Relaxed crystal structures

DyAl (Pm-3m), relaxed in r2SCAN:
{"group": "Pm-3m", "cell": {"a": 3.583}, "sites": [["Dy", "1a", 0, 0, 0], ["Al", "1b", 0.5, 0.5, 0.5]]}

ThBi (Pm-3m), relaxed in r2SCAN:
{"group": "Pm-3m", "cell": {"a": 3.954}, "sites": [["Th", "1a", 0, 0, 0], ["Bi", "1b", 0.5, 0.5, 0.5]]}

LaCd (Pm-3m), relaxed in r2SCAN:
{"group": "Pm-3m", "cell": {"a": 3.93}, "sites": [["La", "1a", 0, 0, 0], ["Cd", "1b", 0.5, 0.5, 0.5]]}
